Relaxed structures: I41/amd BaCu2O2(001) on F-43m GaP(110)

2 cells of BaCu2O2(001) on 3 of GaP(110), with [100] along [001]; the film is strained by +1.2% and −4.5% in the plane and +1.7% along its normal. The learned potential PET-MAD placed the film on the substrate, for up to three pairs of terminations. DFT then relaxed up to 6 Å on each side of the interface, with the rest of the substrate held and the rest of the film rigid, and the same atoms of each slab alone.

The interface (16 Ba, 32 Cu, 30 Ga, 32 O and 30 P atoms), relaxed in r2SCAN+rVV10:
140
Lattice="0 5.4344 0 -11.5282 0 0 0 0 51.2" pbc="T T F"
P -7.692 1.202 6.547
P -3.849 1.202 6.547
P -0.006 1.202 6.547
Ga -9.613 2.338 7.147
Ga -5.77 2.338 7.147
Ga -1.927 2.338 7.147
Ga -7.686 0.001 8.597
Ga -3.843 0.001 8.597
Ga -0.001 0.001 8.597
P -9.609 4.078 8.683
P -5.766 4.078 8.683
P -1.923 4.078 8.683
P -7.686 1.336 10.574
P -3.843 1.336 10.574
P -0.001 1.336 10.574
Ga -9.606 2.704 10.611
Ga -5.763 2.704 10.611
Ga -1.92 2.704 10.611
Ga -7.685 0 12.51
Ga -3.843 0 12.51
Ga 0 0 12.51
P -9.607 4.076 12.51
P -5.764 4.076 12.51
P -1.921 4.076 12.51
P -7.685 1.359 14.431
P -3.843 1.359 14.431
P 0 1.359 14.431
Ga -9.607 2.717 14.431
Ga -5.764 2.717 14.431
Ga -1.921 2.717 14.431
Ga -7.685 0 16.353
Ga -3.843 0 16.353
Ga 0 0 16.353
P -9.607 4.076 16.353
P -5.764 4.076 16.353
P -1.921 4.076 16.353
P -7.685 1.359 18.274
P -3.843 1.359 18.274
P 0 1.359 18.274
Ga -9.607 2.717 18.274
Ga -5.764 2.717 18.274
Ga -1.921 2.717 18.274
Ga -0.014 5.403 20.147
P -9.604 4.083 20.153
P -5.746 4.051 20.245
P -1.942 4.075 20.196
Ga -7.663 5.416 20.178
Ga -3.85 0.033 20.252
P -0.017 1.337 22.048
Ga -9.654 2.718 22.047
P -7.712 1.383 22.091
Ga -1.901 2.73 22.125
Ga -5.763 2.69 22.211
P -3.82 1.352 22.253
Ga -7.759 5.12 23.644
Ga -0.011 5.156 23.706
P -9.665 3.902 24.044
Ga -3.794 5.253 24.104
P -1.895 3.85 24.215
P -5.789 4.029 24.16
Cu -1.46 0.248 25.585
O -3.486 0.254 25.903
Cu -7.097 4.412 25.927
Ba -9.256 1.825 26.521
Ba -3.971 2.539 26.522
O -0.519 1.56 26.696
O -6.562 2.011 26.859
O -8.642 4.745 26.851
Cu -0.76 2.915 27.933
Cu -0.648 0.272 27.961
Cu -6.451 0.631 28.025
Cu -6.496 3.282 28.163
O -0.804 4.325 29.108
Ba -9.409 4.601 29.17
O -6.271 4.722 29.233
Ba -3.567 4.927 29.158
O -9.364 1.889 29.273
O -3.586 2.178 29.255
Cu -10.803 1.934 30.417
Cu -7.893 1.956 30.381
Cu -5.056 2.093 30.381
Cu -2.146 2.081 30.405
O -6.476 2.006 31.565
O -0.712 2.006 31.565
Ba -6.473 4.725 31.696
Ba -0.709 4.725 31.696
O -9.357 4.721 31.755
O -3.593 4.721 31.755
Cu -9.354 0.644 32.977
Cu -3.59 0.644 32.977
Cu -9.354 3.361 32.971
Cu -3.589 3.361 32.971
O -9.356 2.005 34.194
O -3.592 2.005 34.194
Ba -6.474 2.011 34.253
Ba -0.71 2.011 34.253
O -6.476 4.732 34.384
O -0.712 4.732 34.384
Cu -10.801 4.729 35.527
Cu -7.919 4.727 35.522
Cu -5.037 4.729 35.527
Cu -2.155 4.727 35.522
O -9.358 4.723 36.664
O -3.594 4.723 36.664
Ba -9.355 2.008 36.795
Ba -3.591 2.008 36.795
O -6.475 2.004 36.855
O -0.711 2.004 36.855
Cu -6.471 0.643 38.07
Cu -0.707 0.643 38.07
Cu -6.472 3.361 38.076
Cu -0.708 3.361 38.076
O -6.474 4.722 39.293
O -0.71 4.722 39.293
Ba -9.356 4.729 39.352
Ba -3.591 4.729 39.352
O -9.358 2.015 39.483
O -3.594 2.015 39.483
Cu -10.784 2.012 40.666
Cu -7.943 2.012 40.687
Cu -5.02 2.012 40.666
Cu -2.179 2.012 40.687
O -6.472 2.007 41.815
O -0.708 2.007 41.815
O -9.227 4.725 41.838
O -3.463 4.725 41.838
Ba -6.462 4.724 41.929
Ba -0.698 4.724 41.929
Cu -9.306 0.712 42.975
Cu -3.542 0.712 42.975
Cu -9.305 3.303 42.975
Cu -3.541 3.303 42.975
O -9.319 2.008 44.238
O -3.555 2.008 44.238
Cu -10.415 4.72 44.528
Cu -4.651 4.72 44.528
O -6.457 4.721 44.603
O -0.693 4.721 44.603
Ba -6.627 2.002 44.673
Ba -0.863 2.002 44.673

The strained slab of I41/amd BaCu2O2(001) alone (16 Ba, 32 Cu and 32 O atoms), relaxed in r2SCAN+rVV10:
80
Lattice="0 5.4344 0 -11.5282 0 0 0 0 32" pbc="T T F"
Ba -4.008 2.392 6.909
Cu -1.879 0.342 6.968
Ba -9.501 1.911 6.968
O -9.34 4.637 6.994
O -3.361 4.774 6.971
Cu -7.556 4.652 7.077
O -0.618 1.696 7.339
O -6.604 2.039 7.384
Cu -0.753 3.093 8.54
Cu -6.479 0.698 8.597
Cu -6.487 3.303 8.692
Cu -0.574 0.625 8.911
Ba -9.402 4.621 9.695
Ba -3.534 4.833 9.658
O -9.349 1.912 9.783
O -3.61 2.108 9.765
O -0.646 4.438 9.765
O -6.321 4.753 9.761
Cu -10.832 1.926 10.909
Cu -7.9 1.958 10.928
Cu -5.061 2.05 10.916
Cu -2.133 2.03 10.902
O -6.481 1.989 12.115
O -0.717 1.989 12.115
Ba -6.477 4.708 12.246
Ba -0.713 4.708 12.246
O -9.362 4.704 12.305
O -3.598 4.704 12.305
Cu -9.359 0.627 13.527
Cu -3.595 0.627 13.527
Cu -9.358 3.343 13.521
Cu -3.594 3.343 13.521
O -9.36 1.988 14.744
O -3.596 1.988 14.744
Ba -6.478 1.994 14.803
Ba -0.714 1.994 14.803
O -6.48 4.715 14.934
O -0.716 4.715 14.934
Cu -10.806 4.711 16.077
Cu -7.924 4.71 16.072
Cu -5.042 4.711 16.077
Cu -2.159 4.71 16.072
O -9.363 4.706 17.214
O -3.599 4.706 17.214
Ba -9.359 1.991 17.345
Ba -3.595 1.991 17.345
O -6.48 1.987 17.405
O -0.716 1.987 17.405
Cu -6.476 0.626 18.62
Cu -0.712 0.626 18.62
Cu -6.477 3.344 18.626
Cu -0.713 3.344 18.626
O -6.479 4.705 19.843
O -0.714 4.705 19.843
Ba -9.36 4.711 19.902
Ba -3.596 4.711 19.902
O -9.362 1.998 20.033
O -3.598 1.998 20.033
Cu -10.789 1.995 21.216
Cu -7.948 1.995 21.237
Cu -5.024 1.995 21.216
Cu -2.184 1.995 21.237
O -6.476 1.99 22.365
O -0.712 1.99 22.365
O -9.231 4.708 22.388
O -3.467 4.708 22.388
Ba -6.467 4.707 22.479
Ba -0.703 4.707 22.479
Cu -9.311 0.695 23.525
Cu -3.547 0.695 23.525
Cu -9.31 3.286 23.525
Cu -3.546 3.286 23.525
O -9.323 1.99 24.788
O -3.559 1.99 24.788
Cu -10.42 4.703 25.078
Cu -4.656 4.703 25.078
Ba -6.632 1.984 25.223
Ba -0.868 1.984 25.223
O -6.461 4.704 25.153
O -0.697 4.704 25.153
